Relaxed structures from a DFT study of the reaction NH2* + H* → NH* + H2(g) (elimination from an adsorbed fragment; the group's H leaves with the other site's H) at two neighbouring top atoms (Al-NH2 and Al-H) on otherwise H-covered AlN(0001)

They can include metastable forms and reference structures, such as a clean host or a free molecule. Learned potentials proposed many of the starting structures, and made any amorphous part.

A slab (Al48B3F9H19N49), relaxed in r2SCAN+rVV10 with the first 45 atoms held:
128
Lattice="10.7519 0 0 -5.3759 9.3114 0 0 0 25" pbc="T T F"
F 3.006 1.156 6
F 8.248 2.026 6
F -0.502 3.026 6
F -2.37 4.259 6
F 2.872 5.129 6
F 4.874 6.13 6
F 3.006 7.363 6
F -2.504 8.233 6
F -0.502 9.234 6
B 3.584 0 6.457
B -1.792 3.104 6.457
B 3.584 6.208 6.457
H 8.96 0 6.987
H 0.896 1.552 6.987
H 6.272 1.552 6.987
H 3.584 3.104 6.987
H 0.896 4.656 6.987
H 6.272 4.656 6.987
H -1.792 6.208 6.987
H -4.48 7.76 6.987
H 0.896 7.76 6.987
N 3.584 0 7.997
N 8.96 0 7.997
N 0.896 1.552 7.997
N 6.272 1.552 7.997
N -1.792 3.104 7.997
N 3.584 3.104 7.997
N 0.896 4.656 7.997
N 6.272 4.656 7.997
N -1.792 6.208 7.997
N 3.584 6.208 7.997
N -4.48 7.76 7.997
N 0.896 7.76 7.997
Al 1.792 0 8.585
Al 7.168 0 8.585
Al -0.896 1.552 8.585
Al 4.48 1.552 8.585
Al 1.792 3.104 8.585
Al 7.168 3.104 8.585
Al -0.896 4.656 8.585
Al 4.48 4.656 8.585
Al -3.584 6.208 8.585
Al 1.792 6.208 8.585
Al -0.896 7.76 8.585
Al 4.48 7.76 8.585
N 7.17 0 10.469
N 9.858 1.54 10.478
N 4.482 1.553 10.473
N 1.788 3.104 10.458
N 7.166 3.094 10.47
N -0.897 4.659 10.475
N 4.485 4.65 10.468
N -3.582 6.217 10.455
N 1.78 6.21 10.464
N -0.891 7.763 10.478
N 4.482 7.769 10.464
N -3.586 9.309 10.483
Al 3.586 0.004 11.102
Al 6.267 1.547 11.098
Al 0.896 1.551 11.092
Al 3.581 3.1 11.078
Al 8.963 3.096 11.085
Al 0.898 4.66 11.087
Al 6.285 4.657 11.064
Al -1.791 6.215 11.083
Al 3.579 6.217 11.066
Al 0.899 7.759 11.101
Al 6.26 7.76 11.1
Al 3.585 9.302 11.112
N 3.575 3.107 12.946
N 6.307 4.661 12.919
N 3.574 6.214 12.942
N 3.585 0.014 13.029
N 6.258 1.548 12.982
N 0.898 1.554 12.967
N 8.967 3.089 12.997
N 0.899 4.659 12.958
N -1.79 6.223 12.953
N 0.903 7.761 12.978
N 6.248 7.754 12.979
N 3.583 9.292 12.998
Al -0.887 4.683 13.549
Al 4.507 4.667 13.485
Al 9.875 1.512 13.588
Al 4.479 1.604 13.611
Al 1.788 3.112 13.595
Al 7.146 3.103 13.559
Al -3.579 6.214 13.591
Al 1.796 6.205 13.604
Al -0.875 7.743 13.589
Al -3.622 9.303 13.582
Al 1.789 9.31 13.634
Al 4.461 7.728 13.655
N 4.577 4.651 15.298
N -0.919 4.671 15.43
N -3.567 6.219 15.444
N 7.153 0.013 15.495
N -0.872 1.528 15.493
N 1.786 3.124 15.462
N 7.175 3.087 15.452
N 1.778 6.187 15.48
N -0.89 7.773 15.486
N -3.613 9.3 15.47
N 4.432 1.63 15.562
N 4.434 7.68 15.563
Al -1.78 3.094 15.723
Al 3.564 0.016 15.759
Al 3.551 3.295 16.075
Al 0.85 4.652 16.136
Al 6.303 4.672 16.057
Al 3.561 6.037 16.074
Al 0.929 1.568 16.168
Al 6.276 1.554 16.191
Al -1.814 6.215 16.159
Al 6.259 7.72 16.178
Al 0.918 7.759 16.171
Al 3.561 9.278 16.199
N 3.398 4.656 17.535
H 6.193 4.64 17.649
H 1.089 1.582 17.749
H 0.668 4.568 17.711
H -1.799 6.176 17.739
H 8.953 0.059 17.78
H 6.23 1.628 17.775
H -4.422 7.739 17.761
H 0.935 7.731 17.757
H 4.267 4.659 18.075
H 2.627 4.657 18.199

A slab (Al48B3F9H17N49), relaxed in r2SCAN+rVV10 with the first 45 atoms held:
126
Lattice="10.7519 0 0 -5.3759 9.3114 0 0 0 25" pbc="T T F"
F 3.006 1.156 6
F 8.248 2.026 6
F -0.502 3.026 6
F -2.37 4.259 6
F 2.872 5.129 6
F 4.874 6.13 6
F 3.006 7.363 6
F -2.504 8.233 6
F -0.502 9.234 6
B 3.584 0 6.457
B -1.792 3.104 6.457
B 3.584 6.208 6.457
H 8.96 0 6.987
H 0.896 1.552 6.987
H 6.272 1.552 6.987
H 3.584 3.104 6.987
H 0.896 4.656 6.987
H 6.272 4.656 6.987
H -1.792 6.208 6.987
H -4.48 7.76 6.987
H 0.896 7.76 6.987
N 3.584 0 7.997
N 8.96 0 7.997
N 0.896 1.552 7.997
N 6.272 1.552 7.997
N -1.792 3.104 7.997
N 3.584 3.104 7.997
N 0.896 4.656 7.997
N 6.272 4.656 7.997
N -1.792 6.208 7.997
N 3.584 6.208 7.997
N -4.48 7.76 7.997
N 0.896 7.76 7.997
Al 1.792 0 8.585
Al 7.168 0 8.585
Al -0.896 1.552 8.585
Al 4.48 1.552 8.585
Al 1.792 3.104 8.585
Al 7.168 3.104 8.585
Al -0.896 4.656 8.585
Al 4.48 4.656 8.585
Al -3.584 6.208 8.585
Al 1.792 6.208 8.585
Al -0.896 7.76 8.585
Al 4.48 7.76 8.585
N 9.852 1.548 10.472
N 4.49 1.558 10.462
N 1.79 3.108 10.456
N 7.169 3.109 10.479
N -0.903 4.662 10.48
N 4.486 4.658 10.472
N 1.79 6.216 10.48
N 7.17 6.201 10.464
N -0.889 7.747 10.462
N 4.475 7.761 10.479
N -3.594 9.305 10.462
N 1.797 9.306 10.464
Al 8.962 0.001 11.105
Al 0.891 1.548 11.07
Al 6.284 1.551 11.082
Al -1.788 3.102 11.104
Al 3.59 3.106 11.07
Al 0.889 4.668 11.074
Al 6.27 4.654 11.105
Al -1.792 6.219 11.11
Al 3.584 6.203 11.104
Al 6.267 7.748 11.082
Al 0.886 7.765 11.11
Al -1.787 9.303 11.055
N 0.9 1.549 12.931
N 6.3 1.546 12.945
N 3.584 3.099 12.931
N 0.883 4.678 12.937
N 6.263 7.732 12.945
N -1.789 9.306 12.924
N 8.974 0.005 12.993
N -1.775 3.098 13.035
N 6.261 4.645 12.993
N -1.799 6.234 12.995
N 3.58 6.19 13.035
N 0.877 7.779 12.995
Al 4.496 1.541 13.515
Al 1.784 3.118 13.516
Al -3.582 9.292 13.515
Al 7.177 0.005 13.629
Al -0.843 1.524 13.619
Al 7.148 3.094 13.592
Al 4.477 4.596 13.619
Al -0.885 4.701 13.582
Al 1.747 6.221 13.582
Al 7.16 6.202 13.629
Al 4.498 7.771 13.592
Al -0.918 7.798 13.664
N 4.54 1.558 15.342
N 1.763 3.153 15.341
N -3.619 9.262 15.342
N 7.203 0.013 15.492
N 7.188 3.102 15.491
N -0.893 4.702 15.478
N 1.75 6.228 15.478
N 7.14 6.184 15.492
N 4.472 7.741 15.491
N -0.793 1.559 15.573
N 4.423 4.57 15.574
N -0.949 7.852 15.578
Al -1.756 3.119 15.755
Al 3.553 6.184 15.756
Al 3.486 0.17 16.081
Al 1.112 1.549 16.086
Al 6.264 1.539 16.117
Al 3.478 2.915 16.086
Al 0.903 4.643 16.112
Al -4.465 7.759 16.117
Al 6.268 4.645 16.204
Al -1.827 6.249 16.197
Al 0.878 7.811 16.197
Al 3.595 9.309 16.204
N 2.688 1.551 17.26
H 6.083 1.573 17.7
H 1.011 4.458 17.697
H -4.403 7.932 17.7
H 9.016 0.023 17.789
H 6.224 4.619 17.789
H -1.815 6.138 17.778
H 0.968 7.745 17.778
H 2.695 1.539 18.273
